Relaxed surfaces of Cu2GaBTe4 (I-4)

Miller indices refer to the conventional cell with roughly a = 5.8 Å, c = 11.5 Å. A slab's termination, or an adsorbate's site, needn't be the most stable one. Unless it was free, the lattice is the bulk crystal's, which may come from another functional.

A (110) slab (3 B, 6 Cu, 3 Ga and 12 Te atoms), relaxed in r2SCAN+rVV10 with the first 8 atoms held:
24
Lattice="7.0247 0 0 -2.2109 6.6677 0 0 0 24.7603" pbc="T T F"
Te 3.749 2.566 11.242
Cu 3.512 0 11.299
B -1.105 3.334 11.299
Te -1.06 5.636 11.357
Te -0.077 2.52 13.192
Cu 0 0 13.355
Ga 2.407 3.334 13.355
Te 2.397 5.947 13.518
Te 3.452 2.298 6.908
Te -0.949 5.995 7.063
B 3.188 0.302 7.706
Cu 5.475 3.561 7.742
Cu 2.511 3.259 9.108
Te 2.277 5.821 9.073
Ga 4.756 6.665 9.239
Te 0.031 2.612 9.451
B 3.46 0 15.386
Te -0.878 5.814 15.363
Te 3.581 2.295 15.459
Cu -0.929 3.132 15.598
Ga 6.727 0.507 16.839
Cu 1.95 3.474 16.899
Te 2.248 5.956 17.298
Te -0.104 2.696 18.019

A (100) slab (4 B, 8 Cu, 4 Ga and 16 Te atoms), relaxed in r2SCAN+rVV10:
32
Lattice="5.8151 0 0 0 11.391 0 0 0 26.0393" pbc="T T F"
Te 3.701 0.791 7.013
Te 1.735 10.147 7.485
Cu 5.507 0.09 8.648
Ga 4.915 6.545 8.559
Cu 3.349 2.249 8.963
B 2.549 9.027 9.141
Te 1.561 7.237 9.927
Te 4.553 4.126 10.127
Te 4.348 9.813 10.135
Te 1.195 1.534 10.162
Cu 2.974 5.666 11.412
Ga 2.849 0.053 11.612
B 5.79 2.873 11.583
Cu 0.078 8.455 11.675
Te 1.405 4.181 12.802
Te 4.534 1.503 12.97
Te 4.188 7.199 13.069
Te 1.503 9.877 13.238
Cu 2.83 2.759 14.365
Ga 0.058 5.749 14.427
B 2.933 8.569 14.457
Cu 5.748 11.361 14.627
Te 4.374 4.118 15.904
Te 1.712 7.229 15.878
Te 4.169 9.822 15.912
Te 1.347 1.542 16.112
B 0.358 3.332 16.898
Cu 5.374 7.945 17.077
Cu 3.215 5.785 17.391
Ga 3.808 0.85 17.48
Te 1.173 4.452 18.554
Te 5.022 6.486 19.026

A (101) slab (3 B, 6 Cu, 3 Ga and 12 Te atoms), relaxed in r2SCAN+rVV10 with the first 10 atoms held:
24
Lattice="5.8151 0 0 -2.9075 6.3947 0 0 0 29.1355" pbc="T T F"
Te 1.61 5.815 11.647
Cu 2.908 3.751 12.309
Te 1.379 1.791 12.766
Cu 0 6.287 13.604
Te -1.61 4.425 14.37
Ga 0 2.429 14.899
Te 4.436 0.327 15.633
B 2.908 4.965 16.194
Te 1.61 3.171 16.826
Cu 2.908 1.107 17.488
Te 0.968 4.232 7.244
Cu 2.798 5.499 8.113
Cu 2.581 2.954 8.755
Te 1.347 0.686 9.233
Ga 0.152 5.049 9.59
Te -1.337 3.012 10.448
B -0.006 1.2 11.033
Te -1.569 5.558 17.964
Cu 0.022 3.715 18.776
Te 4.302 1.779 19.492
Ga 2.832 6.022 20.145
B 2.543 2.09 20.739
Te 1.423 3.964 20.969
Te 1.73 0.412 21.869

A (102) slab (6 B, 12 Cu, 6 Ga and 24 Te atoms), relaxed in r2SCAN+rVV10 with the first 16 atoms held:
48
Lattice="5.8151 0 0 0 16.2792 0 0 0 24.756" pbc="T T F"
Te 4.287 5.968 11.199
Cu 0 3.901 11.389
Cu 0 7.971 11.389
Te 4.517 10.138 11.418
B 0 12.04 11.389
Te 4.436 13.884 11.417
Ga 0 16.11 11.389
Te 4.205 1.892 11.523
Te 1.379 12.03 13.233
B 2.908 1.824 13.424
Ga 2.908 5.893 13.424
Cu 2.908 9.963 13.424
Cu 2.908 14.033 13.424
Te 1.528 3.667 13.452
Te 1.61 16.201 13.453
Te 1.298 7.954 13.557
Te 4.203 10.11 6.933
Te 4.472 1.706 7.112
Te 4.313 14.453 7.127
Te 3.999 5.992 7.413
Cu 5.408 8.079 7.823
Cu 5.195 12.231 7.835
B 5.418 16.14 7.868
Ga 5.433 3.931 7.978
Cu 2.993 1.898 9.24
Ga 3.051 10.073 9.213
Te 1.394 16.156 9.17
Cu 2.967 14.005 9.317
B 2.863 6.027 9.39
Te 1.547 7.87 9.386
Te 1.673 4.046 9.475
Te 1.281 12.081 9.473
Te 4.296 1.922 15.259
Te 4.543 5.932 15.498
B 5.814 7.864 15.488
Te 4.408 9.694 15.461
Ga 0.014 11.85 15.477
Te 4.28 14.046 15.548
Cu 5.806 16.148 15.464
Cu 0.341 3.898 15.686
Ga 2.347 1.808 16.947
Cu 2.439 5.786 16.933
B 2.564 13.989 16.869
Cu 2.464 9.894 16.971
Te 1.082 7.867 17.445
Te 1.593 12.154 17.603
Te 1.449 15.733 17.617
Te 1.317 3.793 18.039
